Relaxed structures: Pm-3m TiTc(110) on P63/mmc Lu(0001)

4 cells of TiTc(110) on 5 of Lu(0001), with [001] along [1-100]; the film is strained by +0.2% and −1.8% in the plane and +0.9% along its normal. The learned potential PET-MAD placed the film on the substrate, for up to three pairs of terminations. DFT then relaxed up to 6 Å on each side of the interface, with the rest of the substrate held and the rest of the film rigid, and the same atoms of each slab alone.

The interface (25 Lu, 24 Tc and 24 Ti atoms), relaxed in r2SCAN+rVV10:
73
Lattice="0 6.0619 0 -8.7496 -3.0309 0 0 0 38.4" pbc="T T F"
Lu -7.003 -2.031 7.13
Lu -5.253 1 7.13
Lu -1.753 1 7.13
Lu -3.503 4.031 7.13
Lu -0.003 4.031 7.13
Lu -5.252 -1.01 9.755
Lu -7.002 2.021 9.755
Lu -3.503 2.021 9.755
Lu -0.003 2.021 9.755
Lu -1.752 5.052 9.755
Lu -7 -2.021 12.469
Lu -5.25 1.01 12.469
Lu -1.75 1.01 12.469
Lu -3.5 4.041 12.469
Lu 0 4.041 12.469
Lu -6.99 2.019 15.131
Lu -1.738 5.049 15.121
Lu -8.736 -1.01 15.178
Lu -5.232 -1.009 15.164
Lu -3.494 2.022 15.165
Lu -0.002 4.076 17.841
Lu -3.392 4.028 17.948
Lu -6.902 -2.043 17.994
Lu -5.349 0.987 17.969
Lu -1.806 0.993 17.986
Tc -2.09 -0.634 20.344
Tc -6.455 -0.558 20.385
Tc -6.477 2.411 20.361
Tc -2.108 2.481 20.38
Ti -8.682 -2.124 20.519
Ti -8.639 0.896 20.642
Ti -4.14 0.918 20.601
Ti -4.418 3.945 20.621
Tc -8.658 -0.605 22.628
Tc -4.278 -0.602 22.646
Ti -6.447 0.914 22.636
Tc -8.658 2.435 22.626
Tc -4.284 2.427 22.648
Ti -2.109 3.944 22.636
Ti -6.499 -2.118 22.652
Ti -2.072 0.913 22.657
Tc -6.47 -0.605 24.823
Tc -2.091 -0.603 24.824
Ti -8.655 0.912 24.838
Tc -6.472 2.428 24.822
Tc -2.094 2.426 24.823
Ti -4.285 3.942 24.848
Ti -8.658 -2.118 24.855
Ti -4.279 0.91 24.851
Ti -6.47 -2.12 27.013
Tc -8.656 -0.604 27.021
Tc -4.281 -0.604 27.021
Ti -6.47 0.911 27.013
Ti -2.095 0.911 27.013
Tc -8.656 2.426 27.021
Tc -4.281 2.426 27.021
Ti -2.095 3.942 27.013
Ti -8.658 -2.121 29.186
Tc -6.47 -0.607 29.213
Tc -2.095 -0.607 29.213
Ti -8.658 0.91 29.186
Ti -4.283 0.91 29.186
Tc -6.47 2.424 29.213
Tc -2.095 2.424 29.213
Ti -4.283 3.941 29.186
Ti -6.469 -2.127 31.302
Ti -6.469 0.904 31.302
Ti -2.095 0.904 31.302
Ti -2.095 3.935 31.302
Tc -8.659 -0.61 31.36
Tc -4.284 -0.61 31.36
Tc -8.659 2.421 31.36
Tc -4.284 2.421 31.36

The strained slab of Pm-3m TiTc(110) alone (24 Tc and 24 Ti atoms), relaxed in r2SCAN+rVV10:
48
Lattice="0 6.0619 0 -8.7496 -3.0309 0 0 0 24" pbc="T T F"
Tc -6.466 -0.611 6.541
Tc -2.092 -0.612 6.541
Tc -6.466 2.419 6.541
Tc -2.092 2.419 6.541
Ti -8.653 -2.128 6.637
Ti -8.652 0.903 6.637
Ti -4.277 0.902 6.637
Ti -4.279 3.933 6.637
Ti -6.466 -2.126 8.739
Tc -8.653 -0.611 8.713
Tc -4.278 -0.611 8.713
Ti -6.466 0.905 8.739
Ti -2.091 0.905 8.739
Tc -8.653 2.42 8.714
Tc -4.278 2.42 8.714
Ti -2.091 3.936 8.738
Ti -8.653 -2.125 10.945
Tc -6.466 -0.61 10.906
Tc -2.091 -0.61 10.906
Ti -8.653 0.906 10.945
Ti -4.278 0.906 10.945
Tc -6.466 2.421 10.906
Tc -2.091 2.421 10.906
Ti -4.278 3.937 10.945
Ti -6.466 -2.124 13.093
Tc -8.653 -0.609 13.101
Tc -4.278 -0.609 13.101
Ti -6.466 0.907 13.093
Ti -2.091 0.907 13.093
Tc -8.653 2.422 13.101
Tc -4.278 2.422 13.101
Ti -2.091 3.938 13.093
Ti -8.655 -2.125 15.266
Tc -6.466 -0.611 15.293
Tc -2.092 -0.611 15.293
Ti -8.655 0.906 15.266
Ti -4.28 0.906 15.266
Tc -6.466 2.42 15.293
Tc -2.092 2.42 15.293
Ti -4.28 3.937 15.266
Ti -6.466 -2.132 17.381
Tc -8.655 -0.614 17.44
Tc -4.28 -0.614 17.44
Ti -6.466 0.899 17.381
Ti -2.091 0.899 17.381
Tc -8.655 2.417 17.44
Tc -4.28 2.417 17.44
Ti -2.091 3.93 17.381
